Relaxed structures: ZnO/Mg0.375Zn0.625O on GaN(0001)

Each layer is strained to the substrate's lattice, and an alloy is one quasirandom cell.

A superlattice of the two layers (Mg8O48Zn40), relaxed in r2SCAN:
96
Lattice="6.364 0 0 -3.182 5.5114 0 0 0 31.6501" pbc="T T T"
O 1.591 4.593 0.639
O -0.001 1.84 0.655
O 3.183 1.838 0.652
O -1.59 4.592 0.654
Zn 1.591 0.919 1.329
Zn 4.773 0.914 1.333
Zn 0.005 3.678 1.337
Zn 3.178 3.677 1.333
O 1.591 0.919 3.294
O 4.773 0.919 3.296
O 0.001 3.675 3.299
O 3.182 3.675 3.296
Zn 0 1.837 3.972
Zn 3.182 1.837 3.972
Zn -1.591 4.594 3.972
Zn 1.592 4.593 3.974
O 0 1.838 5.938
O 3.182 1.838 5.937
O -1.591 4.594 5.938
O 1.591 4.594 5.939
Zn 1.591 0.919 6.617
Zn 4.773 0.92 6.617
Zn 0 3.675 6.617
Zn 3.182 3.675 6.617
O 1.591 0.919 8.585
O 4.773 0.919 8.585
O 0 3.675 8.584
O 3.182 3.675 8.585
Zn 0 1.838 9.266
Zn 3.182 1.838 9.266
Zn -1.591 4.593 9.266
Zn 1.591 4.593 9.266
O 0 1.838 11.235
O 3.182 1.838 11.234
O -1.591 4.592 11.236
O 1.59 4.593 11.235
Zn 1.591 0.919 11.916
Zn 4.773 0.918 11.917
Zn 0 3.675 11.921
Zn 3.181 3.675 11.917
O 1.591 0.919 13.883
O 4.772 0.918 13.885
O 0 3.674 13.891
O 3.18 3.674 13.885
Zn 0 1.832 14.568
Zn 3.182 1.837 14.567
Zn -1.596 4.596 14.567
Zn 1.593 4.595 14.572
O -0.003 1.846 16.533
O 3.18 1.836 16.532
O -1.585 4.587 16.532
O 1.574 4.584 16.541
Zn 1.583 0.914 17.204
Zn 4.777 0.916 17.207
Mg -0.01 3.669 17.189
Zn 3.182 3.679 17.202
O 0.014 3.679 19.138
O 1.589 0.917 19.17
O 4.775 0.904 19.174
O 3.171 3.681 19.17
Zn 3.189 1.84 19.838
Zn -0.007 1.852 19.84
Zn -1.58 4.576 19.835
Mg 1.584 4.586 19.825
O 0.001 1.821 21.806
O 3.185 1.836 21.803
O -1.598 4.594 21.799
O 1.61 4.599 21.773
Mg 1.604 0.917 22.429
Mg 4.764 0.913 22.435
Zn 0.013 3.68 22.445
Mg 3.181 3.667 22.435
O 1.578 0.925 24.382
O 4.787 0.924 24.387
O 0.002 3.658 24.418
O 3.18 3.674 24.387
Mg 0.001 1.825 25.071
Zn 3.182 1.828 25.068
Zn -1.592 4.6 25.071
Zn 1.592 4.601 25.081
O 3.18 1.837 27.032
O -0.004 1.856 27.018
O -1.584 4.589 27.036
O 1.573 4.587 27.047
Zn 1.575 0.921 27.7
Zn 4.782 0.923 27.705
Mg -0.01 3.671 27.702
Zn 3.181 3.681 27.7
O 1.588 0.92 29.665
O 4.775 0.907 29.672
O 0.015 3.686 29.652
O 3.17 3.684 29.669
Zn 3.187 1.842 30.333
Zn -0.007 1.852 30.339
Zn -1.586 4.584 30.336
Mg 1.59 4.594 30.337
